Relaxed surfaces of ZnHgSe2 (Pna21)

Miller indices refer to the conventional cell with roughly a = 7.2 Å, b = 8.4 Å, c = 6.9 Å. A slab's termination, or an adsorbate's site, needn't be the most stable one. Unless it was free, the lattice is the bulk crystal's, which may come from another functional.

A (110) slab (8 Hg, 16 Se and 8 Zn atoms), relaxed in r2SCAN with the first 12 atoms held:
32
Lattice="6.8609 0 0 0 11.0451 0 0 0 24.1354" pbc="T T F"
Se 6.108 1.958 10.09
Hg 3.439 1.908 10.218
Se 2.678 8.389 11.145
Hg 0.008 8.256 11.175
Se 6.108 5.723 11.604
Hg 3.439 5.856 11.574
Hg 0.008 1.158 12.532
Se 2.678 1.109 12.659
Zn 3.418 9.836 12.99
Se 5.875 9.793 13.126
Zn 6.848 5.052 13.848
Se 2.445 4.912 13.869
Se 2.821 7.652 7.082
Se 5.899 4.941 7.551
Hg 0.405 7.095 7.632
Zn 3.711 5.693 8.059
Se 2.558 0.346 8.266
Se 5.904 9.169 8.827
Zn 3.38 9.212 8.908
Zn 0.337 0.123 8.967
Se 2.448 4.344 9.602
Zn 6.822 4.299 9.712
Zn 3.418 2.71 14.39
Se 5.893 2.833 14.379
Hg 3.799 6.837 15.112
Se 2.444 9.064 15.122
Zn 6.797 8.831 15.213
Se 6.239 6.52 15.702
Hg 0.327 1.333 16.201
Hg 3.839 10.96 16.52
Se 2.705 2.199 16.673
Se 6.188 10.215 17.165

A (010) slab (8 Hg, 16 Se and 8 Zn atoms), relaxed in r2SCAN:
32
Lattice="6.8609 0 0 0 7.208 0 0 0 29.0131" pbc="T T F"
Se 2.716 4.189 6.922
Se 5.847 6.833 7.15
Hg 0.293 4.671 7.633
Zn 3.633 6.218 7.746
Se 2.402 0.494 9.181
Zn 6.765 0.548 9.207
Hg 3.421 2.999 9.174
Se 6.092 2.921 9.383
Se 6.06 6.509 11.227
Se 2.416 4.073 11.447
Zn 6.811 4.158 11.382
Hg 3.38 6.572 11.43
Hg 6.816 0.629 13.413
Zn 3.383 3.039 13.44
Se 5.84 3.118 13.365
Se 2.628 0.702 13.6
Se 2.628 4.306 15.413
Hg 6.816 4.233 15.6
Zn 3.383 6.643 15.573
Se 5.84 6.722 15.648
Se 2.416 0.469 17.566
Zn 6.811 0.554 17.632
Hg 3.38 2.968 17.583
Se 6.06 2.905 17.786
Se 6.092 6.525 19.63
Se 2.402 4.098 19.832
Zn 6.765 4.152 19.806
Hg 3.421 6.603 19.839
Zn 3.633 2.614 21.268
Hg 0.293 1.067 21.38
Se 5.847 3.229 21.863
Se 2.716 0.585 22.091

A (110) slab (8 Hg, 16 Se and 8 Zn atoms), relaxed in r2SCAN with the first 13 atoms held:
32
Lattice="6.8609 0 0 0 11.0451 0 0 0 24.341" pbc="T T F"
Se 6.108 5.723 10.288
Hg 3.439 5.856 10.258
Hg 0.008 1.158 11.215
Se 2.678 1.109 11.343
Zn 3.418 9.836 11.674
Se 5.875 9.793 11.809
Zn 6.848 5.052 12.532
Se 2.445 4.912 12.553
Zn 3.418 2.719 13.047
Se 5.875 2.859 13.025
Se 2.445 9.022 13.769
Zn 6.848 8.98 13.905
Se 6.108 6.662 14.236
Se 2.511 0.317 6.948
Se 5.923 9.116 7.416
Zn 0.279 0.094 7.703
Zn 3.689 9.634 8.042
Se 2.537 4.469 8.168
Hg 3.233 2.043 8.842
Se 6.052 1.971 8.775
Zn 0.375 4.054 8.968
Hg 6.809 8.296 9.753
Se 2.666 8.41 9.844
Hg 3.417 6.593 14.43
Hg 3.819 10.761 15.208
Se 2.601 2.05 15.277
Hg 6.672 1.754 15.384
Se 6.217 10.264 15.896
Hg 0.306 5.307 16.289
Zn 3.738 3.782 16.528
Se 2.743 5.908 16.891
Se 5.902 3.35 17.377

A (210) slab (16 Hg, 32 Se and 16 Zn atoms), relaxed in r2SCAN with the first 24 atoms held:
64
Lattice="6.8609 0 0 0 18.224 0 0 0 26.7648" pbc="T T F"
Zn 3.418 14.131 11.203
Se 5.875 14.05 11.319
Hg 0.008 16.527 11.475
Se 2.678 16.442 11.582
Se 6.108 2.936 11.958
Hg 3.439 3.072 11.969
Hg 0.008 5.481 12.308
Se 2.678 5.617 12.32
Se 6.108 10.335 12.695
Hg 3.439 10.25 12.802
Se 2.445 12.727 12.958
Zn 6.848 12.646 13.075
Zn 3.418 17.467 13.69
Se 5.875 17.607 13.711
Se 2.445 1.483 13.876
Zn 6.848 1.623 13.897
Zn 3.418 6.444 14.513
Se 5.875 6.363 14.63
Hg 0.008 8.841 14.785
Se 2.678 8.755 14.892
Se 6.108 13.473 15.268
Hg 3.439 13.61 15.28
Hg 0.008 16.018 15.618
Se 2.678 16.155 15.63
Se 5.918 14.651 6.934
Se 2.475 16.912 7.108
Zn 3.685 14.946 7.66
Se 5.897 3.398 7.85
Zn 0.239 16.509 7.802
Se 2.765 6.042 8.169
Zn 3.683 3.89 8.531
Se 6.215 10.522 8.474
Hg 0.3 5.497 8.639
Hg 6.676 13.068 8.923
Se 2.606 13.287 9.037
Hg 3.801 10.934 9.176
Hg 3.392 17.863 9.386
Se 6.094 18.012 9.4
Se 2.44 2.159 9.648
Zn 6.814 2.146 9.718
Zn 3.433 6.909 10.345
Se 5.899 7.09 10.389
Zn 6.83 9.39 10.528
Se 2.441 9.164 10.565
Se 6.083 2.667 15.983
Hg 3.389 2.435 16.203
Se 2.467 5.007 16.269
Zn 6.855 4.992 16.432
Zn 3.416 9.773 17.035
Se 5.894 9.9 17.043
Se 2.471 12.037 17.209
Zn 6.859 12.16 17.236
Hg 0.365 0.945 17.59
Zn 3.31 17.065 17.852
Se 5.842 16.94 17.963
Hg 3.755 6.398 18.136
Se 2.775 1.153 18.393
Hg 0.333 7.972 18.388
Se 6.158 5.63 18.675
Hg 3.751 13.648 18.955
Zn 0.27 15.205 19.037
Se 2.739 8.582 19.054
Se 6.202 13.059 19.404
Se 2.469 15.729 19.72

A (320) slab (20 Hg, 40 Se and 20 Zn atoms), relaxed in r2SCAN with the first 32 atoms held:
80
Lattice="6.8609 0 0 0 28.9512 0 0 0 24.6268" pbc="T T F"
Se 6.108 0.619 11.128
Se 2.445 3.026 11.116
Hg 3.439 0.547 11.244
Zn 6.848 2.959 11.24
Se 2.445 10.065 11.23
Zn 6.848 10.207 11.235
Se 6.108 22.136 11.241
Hg 3.439 22.272 11.237
Zn 3.418 7.819 11.301
Se 5.875 7.96 11.306
Zn 3.418 15.067 11.295
Hg 0.008 17.478 11.291
Hg 0.008 24.704 11.298
Se 2.678 24.841 11.294
Se 5.875 14.999 11.42
Se 2.678 17.406 11.407
Se 6.108 11.466 13.212
Se 2.445 13.872 13.199
Se 6.108 4.031 13.325
Hg 3.439 4.168 13.321
Hg 3.439 11.394 13.328
Zn 6.848 13.805 13.324
Se 2.445 20.912 13.313
Zn 6.848 21.053 13.318
Hg 0.008 6.6 13.382
Se 2.678 6.736 13.378
Zn 3.418 18.665 13.385
Se 5.875 18.807 13.39
Zn 3.418 25.913 13.379
Hg 0.008 28.325 13.375
Se 5.875 25.846 13.504
Se 2.678 28.253 13.491
Se 6.142 0.299 6.989
Se 2.759 3.371 7.07
Se 5.912 22.056 7.146
Se 2.784 24.775 7.142
Hg 3.766 1.069 7.607
Hg 0.411 2.515 7.569
Hg 0.341 24.207 7.651
Zn 3.72 22.687 7.75
Se 6.258 18.57 8.946
Se 2.422 21.088 9.01
Se 6.15 11.147 9.087
Se 2.73 14.146 9.131
Se 2.472 28.196 9.112
Zn 6.852 28.303 9.132
Zn 3.369 4.363 9.246
Se 2.812 6.724 9.201
Zn 6.75 20.937 9.161
Zn 3.438 25.926 9.192
Se 5.914 26.03 9.19
Se 5.877 4.12 9.293
Hg 3.839 18.949 9.604
Hg 0.372 6.307 9.722
Hg 3.747 11.844 9.683
Hg 0.338 13.411 9.71
Zn 0.271 24.251 14.801
Zn 3.774 0.888 14.941
Hg 3.753 22.699 14.88
Hg 0.386 17.193 14.979
Zn 6.809 2.81 15.372
Se 6.039 14.892 15.382
Se 6.202 22.158 15.399
Se 2.478 24.864 15.388
Se 2.474 2.824 15.455
Zn 3.396 7.785 15.502
Hg 6.832 10.301 15.549
Hg 3.244 15.164 15.456
Se 5.994 0.547 15.59
Se 5.883 7.761 15.597
Se 2.676 10.163 15.568
Se 2.797 17.745 15.568
Zn 0.274 6.131 16.854
Zn 0.271 13.407 16.936
Hg 3.823 4.642 17.007
Zn 3.688 11.849 16.97
Se 6.249 4.02 17.444
Se 2.468 6.751 17.501
Se 2.505 13.797 17.609
Se 5.922 11.514 17.705

A (100) slab (8 Hg, 16 Se and 8 Zn atoms), relaxed in r2SCAN:
32
Lattice="6.8609 0 0 0 8.3689 0 0 0 26.345" pbc="T T F"
Se 6.209 7.176 6.892
Se 5.919 3.295 7.035
Hg 3.815 7.331 7.728
Zn 3.73 3.17 7.851
Hg 6.666 1.062 8.171
Se 2.408 5.138 8.258
Zn 6.74 5.231 8.276
Se 2.587 1.159 8.515
Se 6.059 5.332 10.648
Se 5.842 0.915 10.794
Hg 3.375 5.225 10.806
Zn 3.385 1.041 10.858
Hg 6.807 3.106 11.929
Zn 6.796 7.32 11.892
Se 2.397 7.434 11.911
Se 2.622 3.018 12.102
Se 6.053 7.202 14.243
Se 5.828 3.25 14.434
Hg 3.377 7.291 14.416
Zn 3.365 3.136 14.453
Hg 6.806 1.04 15.538
Zn 6.815 5.226 15.487
Se 2.411 5.099 15.551
Se 2.628 1.148 15.697
Se 6.017 5.344 17.83
Zn 3.309 1.047 18.069
Se 5.838 0.954 18.087
Hg 3.236 5.246 18.174
Zn 0.3 7.355 18.494
Hg 0.385 3.147 18.617
Se 2.488 7.479 19.31
Se 2.779 2.991 19.453

A (120) slab (12 Hg, 24 Se and 12 Zn atoms), relaxed in r2SCAN:
48
Lattice="6.8609 0 0 0 16.6692 0 0 0 22.8923" pbc="T T F"
Se 2.448 16.628 6.832
Se 2.736 4.386 6.965
Se 2.466 12.288 7.045
Se 2.772 8.359 7.176
Hg 0.369 4.099 7.846
Zn 0.327 16.597 7.828
Hg 0.344 8.358 7.881
Zn 0.278 12.502 7.856
Hg 3.232 2.087 8.149
Hg 3.215 14.516 8.204
Zn 3.309 6.304 8.374
Zn 3.287 10.423 8.376
Se 5.816 10.556 8.389
Se 6.011 14.563 8.361
Se 5.992 1.902 8.558
Se 5.819 6.236 8.611
Se 2.376 6.188 10.659
Se 2.396 1.898 10.769
Se 2.6 10.548 10.754
Zn 6.795 2.022 10.914
Zn 6.763 6.166 10.891
Hg 6.774 10.408 10.933
Se 2.639 14.599 10.888
Hg 6.833 14.636 10.98
Hg 3.403 4.065 11.912
Zn 3.364 0.01 11.978
Se 6.07 4.102 12.004
Hg 3.344 8.293 11.96
Zn 3.333 12.535 12.001
Se 5.826 0.134 12.123
Se 6.03 8.153 12.139
Se 5.806 12.513 12.233
Se 2.561 0.13 14.334
Se 2.388 12.465 14.281
Se 2.581 4.138 14.532
Se 2.385 8.145 14.503
Zn 6.718 8.278 14.516
Zn 6.739 12.397 14.518
Hg 6.646 4.185 14.689
Hg 6.663 16.614 14.743
Zn 3.709 6.199 15.037
Hg 3.775 10.343 15.011
Hg 3.8 14.602 15.046
Zn 3.758 2.104 15.064
Se 6.202 10.342 15.716
Se 5.896 6.414 15.847
Se 6.166 14.315 15.927
Se 5.878 2.073 16.06

A (210) slab (32 Hg, 64 Se and 32 Zn atoms), relaxed in r2SCAN:
128
Lattice="6.8609 0 0 0 36.4479 0 0 0 27.5876" pbc="T T F"
Se 5.852 32.902 6.936
Se 2.411 35.129 7.117
Zn 3.624 33.172 7.695
Se 5.853 3.372 7.833
Se 5.838 21.597 7.838
Zn 0.18 34.743 7.838
Se 2.736 6.037 8.152
Se 2.712 24.261 8.162
Se 6.149 28.748 8.449
Zn 3.65 3.885 8.54
Se 6.136 10.518 8.514
Zn 3.638 22.11 8.53
Hg 0.28 5.46 8.61
Hg 0.255 23.679 8.606
Se 2.693 13.465 8.901
Hg 6.647 31.288 8.871
Se 6.137 17.943 9.15
Se 2.555 31.527 9.093
Hg 3.73 11.123 9.196
Hg 3.753 29.176 9.203
Hg 3.373 36.14 9.343
Hg 0.291 12.695 9.448
Se 6.058 36.211 9.47
Se 2.353 20.377 9.609
Zn 6.776 2.122 9.699
Se 2.403 2.176 9.685
Zn 6.684 20.252 9.698
Hg 3.74 18.149 9.999
Zn 3.397 6.941 10.316
Zn 3.379 25.156 10.325
Se 5.846 25.32 10.329
Se 5.87 7.053 10.367
Se 2.435 9.198 10.539
Zn 6.817 9.317 10.523
Zn 6.788 27.609 10.49
Se 2.394 27.406 10.595
Zn 3.39 14.108 11.141
Se 5.862 14.083 11.316
Hg 6.798 16.641 11.307
Se 5.818 32.247 11.295
Zn 3.352 32.385 11.278
Se 2.613 16.425 11.615
Se 2.638 34.709 11.578
Hg 6.833 34.694 11.576
Se 6.068 2.946 11.926
Se 6.037 21.149 11.918
Hg 3.393 3.066 12.046
Hg 3.352 21.324 11.969
Hg 6.825 5.513 12.339
Se 2.647 5.638 12.289
Hg 6.775 23.724 12.257
Se 2.606 23.865 12.295
Se 6.036 28.567 12.649
Se 6.069 10.344 12.661
Hg 3.381 10.207 12.84
Se 2.413 12.727 12.936
Hg 3.36 28.465 12.882
Se 2.376 30.956 13.005
Zn 6.804 12.669 13.096
Zn 6.773 30.878 13.08
Se 5.831 17.591 13.649
Zn 3.373 17.447 13.729
Zn 3.343 35.694 13.711
Se 5.81 35.842 13.748
Se 2.379 19.696 13.84
Se 2.401 1.499 13.939
Zn 6.803 1.643 13.858
Zn 6.773 19.844 13.877
Zn 3.373 6.421 14.491
Zn 3.343 24.66 14.508
Se 5.806 24.582 14.582
Se 5.844 6.363 14.652
Hg 6.812 8.883 14.748
Hg 6.791 27.073 14.706
Se 2.639 8.746 14.926
Se 2.606 26.971 14.939
Hg 3.394 13.578 15.248
Se 6.077 13.453 15.299
Se 6.037 31.673 15.293
Hg 3.345 31.814 15.331
Hg 6.824 16.025 15.542
Hg 6.783 34.214 15.619
Se 2.638 16.144 15.662
Se 2.607 34.389 15.67
Se 6.044 2.665 15.973
Hg 3.403 20.844 16.012
Se 6.069 20.829 16.01
Hg 3.368 2.449 16.281
Se 2.431 5.008 16.272
Zn 6.782 23.153 16.31
Se 2.388 23.291 16.293
Zn 6.82 4.982 16.447
Se 5.865 9.892 17.048
Se 5.825 28.132 16.992
Zn 3.387 9.773 17.064
Zn 3.357 27.929 17.097
Se 2.44 12.038 17.221
Zn 6.828 12.149 17.272
Se 2.416 30.218 17.259
Zn 6.81 30.383 17.263
Hg 0.309 0.941 17.589
Se 5.834 16.914 17.903
Zn 3.346 16.968 17.888
Zn 3.253 35.287 17.89
Se 5.784 35.161 17.978
Hg 3.722 6.395 18.14
Se 2.627 19.328 18.118
Hg 6.803 19.398 18.245
Se 2.706 1.147 18.438
Hg 0.299 7.968 18.392
Hg 0.322 26.362 18.385
Se 5.985 24.012 18.494
Se 6.123 5.625 18.686
Hg 3.217 24.25 18.717
Hg 3.711 13.631 18.978
Zn 0.219 15.205 19.047
Hg 3.685 31.859 18.982
Se 2.705 8.573 19.074
Se 2.719 26.79 19.139
Zn 0.208 33.428 19.058
Se 6.166 13.053 19.436
Se 6.142 31.277 19.425
Zn 3.61 20.795 19.75
Se 2.408 33.941 19.749
Se 2.423 15.718 19.754
Zn 0.194 22.367 19.892
Se 5.842 20.409 20.47
Se 2.421 22.636 20.651

A (110) slab (16 Hg, 32 Se and 16 Zn atoms), relaxed in r2SCAN with the first 24 atoms held:
64
Lattice="6.8609 0 0 0 22.0902 0 0 0 25.5214" pbc="T T F"
Se 2.445 9.022 11.01
Se 2.445 20.067 11.01
Zn 6.848 8.98 11.145
Zn 6.848 20.025 11.145
Se 6.108 6.662 11.476
Se 6.108 17.707 11.476
Hg 3.439 6.612 11.604
Hg 3.439 17.657 11.604
Se 2.678 2.048 12.532
Se 2.678 13.093 12.532
Hg 0.008 1.914 12.561
Hg 0.008 12.96 12.561
Se 6.108 10.426 12.99
Hg 3.439 10.56 12.96
Se 6.108 21.472 12.99
Hg 3.439 21.605 12.96
Hg 0.008 5.862 13.918
Hg 0.008 16.907 13.918
Se 2.678 5.813 14.045
Se 2.678 16.858 14.045
Zn 3.418 3.495 14.376
Zn 3.418 14.54 14.376
Se 5.875 3.452 14.512
Se 5.875 14.497 14.512
Se 2.767 19.657 6.974
Se 6.139 16.62 7.471
Hg 0.425 18.894 7.615
Hg 3.763 17.493 7.94
Se 2.842 1.258 8.432
Se 2.787 12.274 8.443
Zn 3.376 21.037 8.933
Hg 0.412 0.907 9.021
Se 5.915 9.606 8.964
Hg 0.34 11.82 9.04
Se 5.884 20.798 9.014
Zn 3.716 10.336 9.434
Se 2.574 5.017 9.655
Se 2.469 15.98 9.754
Zn 6.851 16.088 9.752
Se 5.887 2.852 10.231
Se 5.91 13.873 10.239
Zn 3.347 2.798 10.263
Zn 0.352 4.844 10.349
Zn 3.436 13.766 10.262
Zn 3.783 7.63 15.172
Se 2.457 9.622 15.29
Zn 6.778 9.676 15.258
Se 2.48 20.692 15.282
Zn 0.006 20.799 15.259
Zn 3.421 18.477 15.769
Se 5.9 18.584 15.768
Se 6.004 7.458 15.867
Zn 0.286 2.139 16.088
Hg 3.771 0.654 16.481
Hg 3.843 11.568 16.5
Se 2.454 13.767 16.508
Se 2.484 2.868 16.558
Zn 6.806 13.527 16.589
Se 6.218 0.201 17.079
Se 6.272 11.216 17.089
Hg 0.333 17.072 17.581
Hg 3.855 15.671 17.907
Se 2.709 17.945 18.05
Se 6.197 14.908 18.547
